Relaxed structures: Ba2CdAsBi

In Ba2CdAsBi, one As atom in 6 was replaced by C, Si or Ge. All runs used one cell of 30 atoms, in which the atoms and the lattice relaxed.

Ba2CdAsBi (Cmc21), relaxed in r2SCAN (our DFT code):
{"group": "Cmc2_1", "cell": {"a": 4.795, "b": 17.769, "c": 8.547}, "sites": [["As", "4a", 0, 0.3332, 0.7398], ["Ba", "4a", 0, 0.2801, 0.3748], ["Ba", "4a", 0, 0.463, 0.0015], ["Bi", "4a", 0, 0.0718, 0.7988], ["Cd", "4a", 0, 0.0944, 0.1603]]}

Ba2CdAsBi (Cmc21), relaxed in PBEsol (our DFT code):
{"group": "Cmc2_1", "cell": {"a": 4.724, "b": 17.464, "c": 8.428}, "sites": [["As", "4a", 0, 0.1671, 0.2398], ["Ba", "4a", 0, 0.0367, 0.5015], ["Ba", "4a", 0, 0.2216, 0.8757], ["Bi", "4a", 0, 0.4269, 0.2976], ["Cd", "4a", 0, 0.406, 0.6606]]}

Ba2CdAsBi (Cmc21), relaxed in SG4 (VASP):
{"group": "Cmc2_1", "cell": {"a": 4.732, "b": 17.428, "c": 8.417}, "sites": [["As", "4a", 0, 0.3332, 0.7398], ["Ba", "4a", 0, 0.2777, 0.3765], ["Ba", "4a", 0, 0.4638, 0.0013], ["Bi", "4a", 0, 0.0737, 0.7967], ["Cd", "4a", 0, 0.0938, 0.1607]]}

Ba2CdAsBi (Cmc21), relaxed in r2SCAN+D3(BJ) (our DFT code):
{"group": "Cmc2_1", "cell": {"a": 4.773, "b": 17.623, "c": 8.478}, "sites": [["As", "4a", 0, 0.1669, 0.2403], ["Ba", "4a", 0, 0.0367, 0.5017], ["Ba", "4a", 0, 0.2205, 0.875], ["Bi", "4a", 0, 0.4274, 0.2976], ["Cd", "4a", 0, 0.4058, 0.6604]]}

C substituting for As in Ba2CdAsBi (Cmc21), 1 in 6, relaxed in r2SCAN (our DFT code):
30
Lattice="-4.6521 -0.0335 8.5862 6.9768 -8.9078 0.0337 6.9766 8.9075 -0.0353" pbc="T T T"
Ba 4.729 -0.572 0.023
Ba 6.886 8.327 0.015
Cd 2.32 1.715 1.33
Cd 7.358 1.845 1.364
Cd 11.25 1.826 1.39
As 4.727 2.897 1.98
As 6.909 -6.02 2.072
C 9.299 2.976 2.103
Bi 2.322 -1.318 2.504
Bi 7.033 -1.377 2.56
Bi 4.598 7.552 2.573
Ba 4.465 -4.112 3.164
Ba 7.143 4.788 3.202
Ba 2.346 4.854 3.329
Ba 4.69 0.644 4.237
Ba 9.285 0.869 4.179
Ba -0.022 0.622 4.291
Cd 2.334 -1.715 5.632
Cd 7.023 -1.732 5.605
Cd 4.599 7.183 5.642
As 4.651 -3.037 6.259
As 0 -2.959 6.367
As 2.322 5.905 6.431
Bi -2.357 1.254 6.844
Bi 2.402 1.292 6.806
Bi 6.926 1.298 6.834
Ba -0.003 3.908 7.504
Ba 2.308 -4.956 7.605
Ba 4.662 3.99 7.827
Ba 4.664 -0.823 8.537

C substituting for As in Ba2CdAsBi (Cmc21), 1 in 6, relaxed in PBEsol (our DFT code):
30
Lattice="-4.5844 -0.0291 8.4663 6.8755 -8.7373 0.0295 6.8749 8.7366 -0.0309" pbc="T T T"
Ba 4.662 -0.561 0.012
Ba 6.783 8.168 0.014
Cd 2.287 1.673 1.317
Cd 7.241 1.776 1.353
Cd 11.094 1.758 1.381
As 6.801 -5.889 2.039
As 4.667 2.857 1.952
C 9.162 2.917 2.084
Bi 6.934 -1.355 2.509
Bi 2.286 -1.296 2.456
Bi 4.53 7.403 2.529
Ba 4.386 -4.053 3.111
Ba 7.055 4.67 3.165
Ba 2.314 4.742 3.296
Ba 9.149 0.855 4.126
Ba -0.022 0.618 4.231
Ba 4.622 0.632 4.172
Cd 6.924 -1.676 5.533
Cd 2.298 -1.666 5.55
Cd 4.532 7.061 5.57
As 4.585 -2.989 6.151
As -0.005 -2.914 6.274
As 2.292 5.781 6.347
Bi -2.325 1.249 6.745
Bi 2.374 1.294 6.705
Bi 6.819 1.296 6.737
Ba -0.006 3.858 7.406
Ba 2.276 -4.833 7.501
Ba 4.595 3.939 7.764
Ba 4.596 -0.813 8.405

C substituting for As in Ba2CdAsBi (Cmc21), 1 in 6, relaxed in r2SCAN+D3(BJ) (our DFT code):
30
Lattice="-4.6271 -0.0332 8.5241 6.9391 -8.8324 0.0334 6.9385 8.8319 -0.0353" pbc="T T T"
Ba 4.706 -0.56 0.019
Ba 6.845 8.261 0.013
Cd 2.307 1.693 1.322
Cd 7.309 1.816 1.353
Cd 11.197 1.796 1.384
As 4.703 2.871 1.968
As 6.87 -5.967 2.062
C 9.248 2.947 2.094
Bi 6.997 -1.384 2.526
Bi 2.307 -1.319 2.471
Bi 4.572 7.472 2.542
Ba 4.437 -4.088 3.145
Ba 7.108 4.732 3.189
Ba 2.336 4.792 3.318
Ba 9.234 0.859 4.148
Ba 4.666 0.63 4.201
Ba -0.024 0.612 4.259
Cd 2.32 -1.692 5.589
Cd 6.988 -1.709 5.565
Cd 4.572 7.129 5.602
As 4.626 -3.01 6.21
As -0.002 -2.933 6.324
As 2.31 5.853 6.392
Bi 2.392 1.301 6.742
Bi -2.347 1.258 6.786
Bi 6.887 1.305 6.774
Ba -0.006 3.889 7.455
Ba 2.297 -4.896 7.558
Ba 4.639 3.975 7.794
Ba 4.639 -0.811 8.472

Si substituting for As in Ba2CdAsBi (Cmc21), 1 in 6, relaxed in r2SCAN (our DFT code):
30
Lattice="-4.782 -0.0121 8.587 7.172 -8.8833 0.0121 7.1728 8.884 -0.0127" pbc="T T T"
Ba 4.804 -0.629 0.03
Ba 9.558 -0.643 0.025
Ba 7.155 8.25 0.015
Cd 2.391 1.67 1.369
Cd 7.263 1.764 1.397
Cd 11.863 1.759 1.395
As 7.177 -5.972 2.025
As 4.777 2.911 2.025
Si 9.563 2.965 2.073
Bi 2.392 -1.304 2.558
Bi 7.177 -1.315 2.567
Bi 4.778 7.57 2.557
Ba 4.791 -3.93 3.235
Ba 2.388 4.935 3.215
Ba 7.164 4.954 3.232
Ba -0.012 0.643 4.296
Ba 4.792 0.642 4.299
Ba 9.563 0.619 4.329
Cd 2.392 -1.679 5.664
Cd 7.166 -1.692 5.668
Cd 4.786 7.193 5.661
As 2.387 5.93 6.338
As 4.781 -2.963 6.358
As 0.004 -2.945 6.36
Bi 2.393 1.266 6.833
Bi -2.385 1.262 6.861
Bi 7.163 1.256 6.851
Ba 2.382 -4.979 7.495
Ba 0.006 3.913 7.517
Ba 4.785 3.923 7.483

Si substituting for As in Ba2CdAsBi (Cmc21), 1 in 6, relaxed in PBEsol (our DFT code):
30
Lattice="-4.7148 -0.01 8.4603 7.071 -8.7233 0.0098 7.0719 8.724 -0.0107" pbc="T T T"
Ba 4.735 -0.615 0.027
Ba 9.424 -0.631 0.022
Ba 7.057 8.102 0.014
Cd 2.357 1.629 1.353
Cd 7.157 1.713 1.378
Cd 11.7 1.708 1.378
As 7.074 -5.855 1.995
As 4.711 2.868 1.996
Si 9.428 2.93 2.042
Bi 2.359 -1.301 2.512
Bi 7.075 -1.302 2.52
Bi 4.711 7.422 2.51
Ba 4.725 -3.884 3.192
Ba 2.355 4.826 3.175
Ba 7.061 4.839 3.192
Ba -0.01 0.629 4.231
Ba 4.723 0.63 4.236
Ba 9.427 0.618 4.256
Cd 7.067 -1.652 5.583
Cd 2.359 -1.643 5.579
Cd 4.715 7.073 5.576
As 2.354 5.814 6.246
As 0.002 -2.898 6.266
As 4.714 -2.917 6.263
Bi 2.36 1.264 6.732
Bi 7.062 1.254 6.748
Bi -2.353 1.261 6.752
Ba 2.348 -4.863 7.392
Ba 0.006 3.867 7.413
Ba 4.719 3.878 7.39

Si substituting for As in Ba2CdAsBi (Cmc21), 1 in 6, relaxed in SG4 (VASP):
30
Lattice="-4.7325 -0.0082 8.4434 7.0976 -8.6826 0.008 7.0984 8.6833 -0.0088" pbc="T T T"
Ba 4.753 -0.598 0.025
Ba 9.458 -0.616 0.019
Ba 7.083 8.079 0.013
Cd 2.366 1.619 1.351
Cd 7.18 1.699 1.375
Cd 11.747 1.693 1.376
As 7.101 -5.834 1.99
As 4.729 2.849 1.995
Si 9.463 2.906 2.044
Bi 2.368 -1.314 2.493
Bi 7.102 -1.307 2.505
Bi 4.727 7.376 2.495
Ba 4.743 -3.879 3.195
Ba 2.364 4.792 3.177
Ba 7.087 4.804 3.198
Ba -0.008 0.612 4.224
Ba 4.739 0.613 4.229
Ba 9.462 0.601 4.252
Cd 2.368 -1.633 5.567
Cd 7.093 -1.639 5.574
Cd 4.734 7.047 5.568
As 2.363 5.797 6.234
As 0.001 -2.875 6.254
As 4.732 -2.897 6.251
Bi -2.36 1.274 6.728
Bi 2.37 1.278 6.708
Bi 7.087 1.267 6.726
Ba 2.356 -4.827 7.383
Ba 0.007 3.864 7.408
Ba 4.737 3.877 7.389

Si substituting for As in Ba2CdAsBi (Cmc21), 1 in 6, relaxed in r2SCAN+D3(BJ) (our DFT code):
30
Lattice="-4.7626 -0.0107 8.5176 7.143 -8.8056 0.0106 7.1437 8.8061 -0.0113" pbc="T T T"
Ba 4.785 -0.617 0.03
Ba 9.519 -0.633 0.024
Ba 7.127 8.182 0.017
Cd 2.381 1.651 1.357
Cd 7.231 1.741 1.386
Cd 11.817 1.736 1.385
As 7.148 -5.918 2.012
As 4.758 2.887 2.014
Si 9.524 2.941 2.062
Bi 2.382 -1.311 2.526
Bi 7.147 -1.313 2.536
Bi 4.758 7.494 2.526
Ba 4.776 -3.907 3.212
Ba 2.379 4.881 3.194
Ba 7.131 4.899 3.211
Ba -0.01 0.632 4.264
Ba 4.771 0.63 4.268
Ba 9.524 0.61 4.295
Cd 2.383 -1.662 5.618
Cd 7.137 -1.673 5.623
Cd 4.766 7.136 5.617
As 0.002 -2.918 6.313
As 4.762 -2.937 6.31
As 2.378 5.879 6.292
Bi -2.376 1.268 6.794
Bi 2.383 1.273 6.769
Bi 7.134 1.262 6.788
Ba 2.372 -4.923 7.436
Ba 4.767 3.901 7.431
Ba 0.006 3.892 7.46

Ge substituting for As in Ba2CdAsBi (Cmc21), 1 in 6, spin-polarized, relaxed in r2SCAN (our DFT code):
30
Lattice="-4.808 0.0216 8.5689 7.211 -8.8594 -0.0228 7.2116 8.8599 0.022" pbc="T T T"
Ba 4.818 -0.641 0.024
Ba 9.612 -0.631 0.015
Ba 7.203 8.215 0.038
Cd 2.403 1.665 1.365
Cd 7.255 1.737 1.378
Cd 11.977 1.74 1.366
As 7.23 -5.926 2.002
As 4.789 2.93 2.038
Ge 9.615 2.99 2.13
Bi 2.4 -1.328 2.548
Bi 7.219 -1.268 2.556
Bi 4.801 7.592 2.576
Ba 2.403 4.948 3.212
Ba 4.87 -3.896 3.256
Ba 7.15 4.962 3.282
Ba 0.001 0.649 4.28
Ba 4.802 0.642 4.286
Ba 9.617 0.626 4.321
Cd 2.401 -1.662 5.651
Cd 7.205 -1.649 5.658
Cd 4.816 7.211 5.682
As 2.407 5.939 6.338
As -0.01 -2.927 6.355
As 4.814 -2.928 6.354
Bi -2.397 1.29 6.833
Bi 2.399 1.289 6.815
Bi 7.207 1.292 6.82
Ba 2.403 -4.949 7.457
Ba 0.007 3.917 7.506
Ba 4.802 3.919 7.478

Ge substituting for As in Ba2CdAsBi (Cmc21), 1 in 6, spin-polarized, relaxed in PBEsol (our DFT code):
30
Lattice="-4.7329 0.0037 8.4518 7.0991 -8.7057 -0.004 7.0995 8.706 0.0039" pbc="T T T"
Ba 4.747 -0.619 0.026
Ba 9.461 -0.619 0.021
Ba 7.09 8.081 0.022
Cd 2.367 1.624 1.35
Cd 7.156 1.705 1.37
Cd 11.776 1.703 1.366
As 7.114 -5.837 1.983
As 4.718 2.868 2.003
Ge 9.466 2.969 2.073
Bi 2.367 -1.316 2.506
Bi 7.103 -1.288 2.516
Bi 4.728 7.418 2.516
Ba 4.772 -3.868 3.206
Ba 2.365 4.825 3.173
Ba 7.061 4.838 3.213
Ba -0.004 0.624 4.226
Ba 4.735 0.623 4.233
Ba 9.466 0.612 4.253
Cd 2.367 -1.637 5.573
Cd 7.095 -1.636 5.58
Cd 4.737 7.072 5.583
As 2.366 5.813 6.243
As -0.002 -2.886 6.263
As 4.736 -2.898 6.266
Bi -2.359 1.273 6.737
Bi 2.365 1.274 6.723
Bi 7.093 1.267 6.733
Ba 2.36 -4.848 7.371
Ba 0.007 3.866 7.411
Ba 4.734 3.876 7.381

Ge substituting for As in Ba2CdAsBi (Cmc21), 1 in 6, spin-polarized, relaxed in r2SCAN+D3(BJ) (our DFT code):
30
Lattice="-4.7849 0.023 8.4993 7.1764 -8.789 -0.0241 7.1771 8.7896 0.0236" pbc="T T T"
Ba 4.795 -0.631 0.026
Ba 9.566 -0.622 0.016
Ba 7.169 8.155 0.04
Cd 2.392 1.648 1.354
Cd 7.221 1.72 1.368
Cd 11.918 1.722 1.357
As 7.195 -5.879 1.988
As 4.766 2.908 2.026
Ge 9.569 2.973 2.119
Bi 2.389 -1.333 2.517
Bi 7.184 -1.271 2.525
Bi 4.779 7.518 2.546
Ba 4.848 -3.879 3.23
Ba 2.391 4.897 3.19
Ba 7.114 4.908 3.259
Ba 0.002 0.638 4.247
Ba 4.779 0.632 4.254
Ba 9.571 0.621 4.283
Cd 2.389 -1.646 5.606
Cd 7.171 -1.632 5.612
Cd 4.792 7.158 5.637
As -0.01 -2.904 6.309
As 4.791 -2.905 6.307
As 2.396 5.893 6.292
Bi -2.384 1.296 6.766
Bi 2.387 1.296 6.752
Bi 7.172 1.299 6.756
Ba 2.391 -4.897 7.396
Ba 0.007 3.9 7.448
Ba 4.779 3.903 7.429
